Relaxed surfaces of TiSn6O8 (F-43m)

Miller indices refer to the conventional cell with roughly a = 10.4 Å. A slab's termination, or an adsorbate's site, needn't be the most stable one. Unless it was free, the lattice is the bulk crystal's, which may come from another functional.

A (110) slab (24 O, 18 Sn and 3 Ti atoms), relaxed in r2SCAN with the first 19 atoms held:
45
Lattice="7.5369 0 0 0 10.6588 0 0 0 25.766" pbc="T T F"
Sn 1.765 0 10.879
Sn 5.772 0 10.879
Sn 2.004 5.329 11.118
Sn 5.533 5.329 11.118
O 0 1.607 11.387
O 3.768 4.248 11.354
Ti 0 2.665 12.883
Sn 3.768 2.834 12.883
O 1.496 3.723 12.883
O 6.041 3.723 12.883
O 2.239 6.411 12.883
O 5.297 6.411 12.883
Sn 3.768 7.825 12.883
O 0 1.607 14.379
O 3.768 4.248 14.412
Sn 2.004 5.329 14.648
Sn 5.533 5.329 14.648
Sn 1.765 0 14.887
Sn 5.772 0 14.887
Sn 1.885 10.449 7.475
Sn 5.651 10.449 7.475
O 0 9.586 7.596
O 3.768 7.107 7.769
O 1.485 1.095 9.08
O 6.052 1.095 9.08
Sn 0 8.145 9.148
O 2.231 9.145 9.15
O 5.306 9.145 9.15
Ti 3.768 7.975 9.163
Sn 0 2.525 9.329
O 3.768 6.877 10.694
O 0 9.574 10.686
O 3.768 6.877 15.072
O 0 9.574 15.08
Sn 0 2.525 16.437
Ti 3.768 7.975 16.603
Sn 0 8.145 16.618
O 2.231 9.145 16.616
O 5.306 9.145 16.616
O 1.485 1.095 16.686
O 6.052 1.095 16.686
O 3.768 7.107 17.997
O 0 9.586 18.17
Sn 1.885 10.449 18.291
Sn 5.651 10.449 18.291

A (551) slab (56 O, 42 Sn and 7 Ti atoms), relaxed in r2SCAN with the first 45 atoms held:
105
Lattice="7.5369 0 0 3.7685 26.9122 0 0 0 27.4051" pbc="T T F"
Sn 3.768 8.275 11.733
Sn 5.772 21.916 11.828
Sn 9.301 21.916 11.828
O 2.239 6.875 11.931
O 5.297 6.875 11.931
O 7.537 20.878 12.212
O 1.496 4.214 12.307
O 6.041 4.214 12.307
O 3.768 15.502 12.255
Sn 5.533 16.605 12.337
Sn 9.541 16.605 12.337
Sn 3.768 3.334 12.432
Ti 7.537 3.166 12.455
O 7.537 12.882 12.592
O 3.768 18.267 12.615
Sn 7.537 24.634 13.225
Sn 1.765 11.362 13.32
Sn 5.772 11.362 13.32
O 6.008 23.233 13.423
O 9.066 23.233 13.423
O 3.768 4.948 13.748
O 7.537 10.325 13.705
Sn 2.004 6.052 13.829
Sn 5.533 6.052 13.829
O 5.265 20.572 13.8
O 9.809 20.572 13.8
Ti 3.768 19.525 13.948
Sn 7.537 19.692 13.924
O 7.537 2.328 14.085
O 3.768 7.714 14.107
Sn 7.537 14.08 14.718
Sn 1.765 0.808 14.813
Sn 5.772 0.808 14.813
O 6.008 12.68 14.916
O 9.066 12.68 14.916
O 7.537 21.307 15.24
O 3.768 26.683 15.197
O 2.272 10.018 15.292
O 5.265 10.018 15.292
Sn 5.772 22.41 15.322
Sn 9.301 22.41 15.322
Ti 3.768 8.971 15.44
Sn 7.537 9.138 15.417
O 3.768 18.686 15.578
O 7.537 24.072 15.6
Sn 5.644 26.414 7.421
Sn 9.43 26.414 7.421
O 3.768 25.566 7.658
O 7.537 23.079 8.245
O 1.489 0.996 8.859
O 6.048 0.996 8.859
Sn 7.537 2.433 8.915
Sn 5.653 15.969 8.978
Sn 9.421 15.969 8.978
O 3.768 15.126 9.197
O 6.006 25.35 9.258
O 9.068 25.35 9.258
Sn 3.768 24.315 9.388
Ti 7.537 24.173 9.468
O 7.537 12.72 9.655
O 5.258 17.476 10.398
O 9.816 17.476 10.398
Sn 1.872 5.439 10.492
Sn 5.665 5.439 10.492
Sn 3.768 18.898 10.472
O 3.768 4.604 10.71
O 3.768 25.969 10.716
Sn 1.816 0.07 10.757
Sn 5.721 0.07 10.757
O 5.997 14.911 10.801
O 9.077 14.911 10.801
Sn 3.768 13.889 10.926
O 7.537 2.028 11.042
Ti 7.537 13.742 10.951
O 7.537 23.415 11.168
Sn 7.537 3.576 16.003
O 1.495 2.195 16.4
O 6.042 2.195 16.4
Sn 5.577 16.963 16.432
Sn 9.497 16.963 16.432
O 7.537 10.706 16.737
O 6 26.546 16.723
O 9.074 26.546 16.723
Sn 1.789 11.765 16.795
Sn 5.748 11.765 16.795
O 3.768 15.998 16.762
O 3.768 8.103 16.861
O 7.537 13.523 16.947
Ti 7.537 25.386 16.922
Sn 3.768 25.521 16.946
Sn 3.768 19.762 17.475
O 5.256 18.406 17.966
O 9.818 18.406 17.966
O 7.537 0.302 18.217
Sn 1.892 1.164 18.205
Sn 5.645 1.164 18.205
O 6.004 15.846 18.34
O 9.07 15.846 18.34
Ti 7.537 14.645 18.42
Sn 3.768 14.81 18.522
O 7.537 24.805 18.459
O 3.768 16.518 19.804
Sn 5.644 17.398 19.78
Sn 9.43 17.398 19.78
O 7.537 13.847 19.854

A (331) slab (40 O, 30 Sn and 5 Ti atoms), relaxed in r2SCAN with the first 32 atoms held:
75
Lattice="7.5369 0 0 3.7685 16.4263 0 0 0 28.5091" pbc="T T F"
O 1.496 4.488 11.881
O 6.041 4.488 11.881
Ti 7.537 3.458 12.124
Sn 3.768 3.623 12.085
Sn 5.772 11.699 12.241
Sn 9.301 11.699 12.241
O 7.537 10.701 12.718
O 3.768 5.35 13.249
Sn 2.004 6.457 13.23
Sn 5.533 6.457 13.23
O 3.768 8.137 13.356
Sn 7.537 14.533 13.386
O 6.008 13.156 13.71
O 9.066 13.156 13.71
O 7.537 2.772 13.823
O 5.265 10.54 14.327
O 9.809 10.54 14.327
Sn 7.537 9.675 14.531
Ti 3.768 9.51 14.569
Sn 1.765 1.324 14.686
Sn 5.772 1.324 14.686
O 7.537 0.326 15.163
O 7.537 11.402 15.694
Sn 5.772 12.508 15.676
Sn 9.301 12.508 15.676
Sn 7.537 4.158 15.831
O 7.537 14.189 15.801
O 1.529 2.781 16.155
O 6.008 2.781 16.155
O 3.768 8.823 16.268
O 2.272 0.165 16.772
O 5.265 0.165 16.772
Sn 5.648 15.756 7.478
Sn 9.426 15.756 7.478
O 3.768 14.94 7.803
O 7.537 12.619 8.474
Sn 7.537 2.405 8.635
O 1.493 0.975 8.73
O 6.044 0.975 8.73
O 6.004 14.899 9.42
O 9.07 14.899 9.42
Ti 7.537 13.74 9.679
Sn 3.768 13.918 9.669
Sn 1.883 5.521 9.946
Sn 5.654 5.521 9.946
O 3.768 4.705 10.235
Sn 1.815 0.289 10.739
Sn 5.722 0.289 10.739
O 7.537 2.213 10.78
O 3.768 15.695 10.8
O 2.282 7.099 11.209
O 5.255 7.099 11.209
Sn 3.768 8.587 11.174
O 7.537 13.021 11.396
Sn 3.768 15.702 16.998
Ti 7.537 15.508 17.138
Sn 1.969 7.214 17.311
Sn 5.568 7.214 17.311
O 3.768 6.275 17.729
O 7.537 3.947 18.004
O 7.537 1.006 18.136
Sn 1.815 2.002 18.098
Sn 5.722 2.002 18.098
Sn 3.768 10.127 18.051
O 2.282 8.802 18.669
O 5.255 8.802 18.669
O 7.537 14.877 18.665
O 1.536 6.299 19.316
O 6.001 6.299 19.316
Ti 7.537 5.102 19.446
Sn 3.768 5.289 19.615
Sn 1.892 8.003 20.584
Sn 5.645 8.003 20.584
O 3.768 7.126 20.697
O 7.537 4.316 20.884

A (111) slab (32 O, 24 Sn and 4 Ti atoms), relaxed in r2SCAN with the first 24 atoms held:
60
Lattice="7.5369 0 0 0 13.0543 0 0 0 27.0077" pbc="T T F"
Sn 3.768 0.138 11.574
Sn 2.004 3.194 11.574
Sn 5.533 3.194 11.574
Sn 0 6.665 11.574
Sn 1.765 9.722 11.574
Sn 5.772 9.722 11.574
Ti 0 0 11.671
Ti 3.768 6.527 11.671
O 3.768 2.176 12.005
O 0 8.703 12.005
O 0 0 13.504
O 3.768 6.527 13.504
Sn 0 2.038 14.846
Sn 2.004 5.508 14.846
Sn 5.533 5.508 14.846
Sn 3.768 8.565 14.846
Sn 1.765 12.036 14.846
Sn 5.772 12.036 14.846
O 1.529 0.883 15.663
O 6.008 0.883 15.663
O 3.768 4.762 15.663
O 2.239 7.41 15.663
O 5.297 7.41 15.663
O 0 11.289 15.663
O 0 8.687 7.535
Sn 1.648 7.743 8.515
Sn 5.889 7.743 8.515
Sn 0 10.574 8.483
Sn 1.892 1.086 8.835
Sn 5.645 1.086 8.835
Sn 3.768 4.362 8.841
O 3.768 0.445 9.467
O 2.261 3.037 9.483
O 5.276 3.037 9.483
O 0 6.886 9.532
O 1.553 9.603 9.521
O 5.984 9.603 9.521
O 1.501 0.86 10.967
O 6.036 0.86 10.967
O 3.768 4.766 10.978
O 2.278 7.402 11.186
O 5.259 7.402 11.186
O 0 11.372 11.164
O 0 2.713 17.11
O 3.768 9.073 17.199
O 2.222 11.806 17.152
O 5.314 11.806 17.152
O 1.482 5.166 17.254
O 6.055 5.166 17.254
Sn 1.849 0.853 17.731
Sn 5.688 0.853 17.731
Ti 0 4.327 17.742
Sn 3.768 4.502 17.731
Sn 2.071 7.687 17.734
Sn 5.465 7.687 17.734
Sn 0 11.022 17.733
Ti 3.768 10.902 17.814
O 0 0.016 18.168
O 3.768 6.527 18.152
O 3.768 10.962 19.454
